Relaxed crystal structures

LiMgIn4 (P4/mmm), relaxed in r2SCAN:
{"group": "P4/mmm", "cell": {"a": 4.526, "c": 13.379}, "sites": [["Mg", "1a", 0, 0, 0], ["Mg", "1c", 0.5, 0.5, 0], ["In", "4i", 0, 0.5, 0.1638], ["Li", "2g", 0, 0, 0.3332], ["In", "2h", 0.5, 0.5, 0.3299], ["In", "2e", 0, 0.5, 0.5]]}

LiMgIn4 (P4/mmm), relaxed in PBE:
{"group": "P4/mmm", "cell": {"a": 4.602, "c": 13.512}, "sites": [["Mg", "1a", 0, 0, 0], ["Mg", "1c", 0.5, 0.5, 0], ["In", "4i", 0, 0.5, 0.1631], ["Li", "2g", 0, 0, 0.3325], ["In", "2h", 0.5, 0.5, 0.3305], ["In", "2e", 0, 0.5, 0.5]]}

CaMgIn4 (P4/mmm), relaxed in r2SCAN:
{"group": "P4/mmm", "cell": {"a": 4.626, "c": 13.886}, "sites": [["Mg", "1a", 0, 0, 0], ["Mg", "1c", 0.5, 0.5, 0], ["In", "4i", 0, 0.5, 0.1528], ["Ca", "2g", 0, 0, 0.3272], ["In", "2h", 0.5, 0.5, 0.3303], ["In", "2e", 0, 0.5, 0.5]]}

LiAuIn4 (P4/nbm), relaxed in r2SCAN:
{"group": "P4/nbm", "origin": 1, "cell": {"a": 6.86, "c": 5.507}, "sites": [["Au", "2a", 0, 0, 0], ["Li", "2b", 0, 0, 0.5], ["In", "8m", 0.1586, 0.6586, 0.2504]]}

MgAuIn4 (P4/nbm), relaxed in r2SCAN:
{"group": "P4/nbm", "origin": 1, "cell": {"a": 7.04, "c": 5.581}, "sites": [["Au", "2a", 0, 0, 0], ["Mg", "2b", 0, 0, 0.5], ["In", "8m", 0.152, 0.652, 0.2354]]}

LiAuIn4 (I4/mcm), relaxed in r2SCAN:
{"group": "I4/mcm", "cell": {"a": 6.891, "c": 11.256}, "sites": [["Au", "4a", 0, 0, 0.25], ["Li", "4c", 0, 0, 0], ["In", "16l", 0.1548, 0.6548, 0.1351]]}

LiMgIn4 (I4/mcm), relaxed in r2SCAN:
{"group": "I4/mcm", "cell": {"a": 6.927, "c": 11.743}, "sites": [["Li", "4a", 0, 0, 0.25], ["Mg", "4c", 0, 0, 0], ["In", "16l", 0.1593, 0.6593, 0.1386]]}

ScMgIn4 (P4/mmm), relaxed in PBE:
{"group": "P4/mmm", "cell": {"a": 4.508, "c": 13.796}, "sites": [["Mg", "1a", 0, 0, 0], ["Mg", "1c", 0.5, 0.5, 0], ["In", "4i", 0, 0.5, 0.1626], ["Sc", "2g", 0, 0, 0.3384], ["In", "2h", 0.5, 0.5, 0.3327], ["In", "2e", 0, 0.5, 0.5]]}

LiTiIn4 (Pmmm), relaxed in r2SCAN:
{"group": "Pmmm", "cell": {"a": 3.306, "b": 9.281, "c": 4.251}, "sites": [["Ti", "1a", 0, 0, 0], ["Li", "1h", 0.5, 0.5, 0.5], ["In", "2m", 0, 0.3322, 0], ["In", "2p", 0.5, 0.1616, 0.5]]}

LiAuIn4 (I422), relaxed in r2SCAN:
{"group": "I422", "cell": {"a": 6.895, "c": 5.492}, "sites": [["Au", "2a", 0, 0, 0], ["Li", "2b", 0, 0, 0.5], ["In", "8j", 0.1569, 0.6569, 0.25]]}
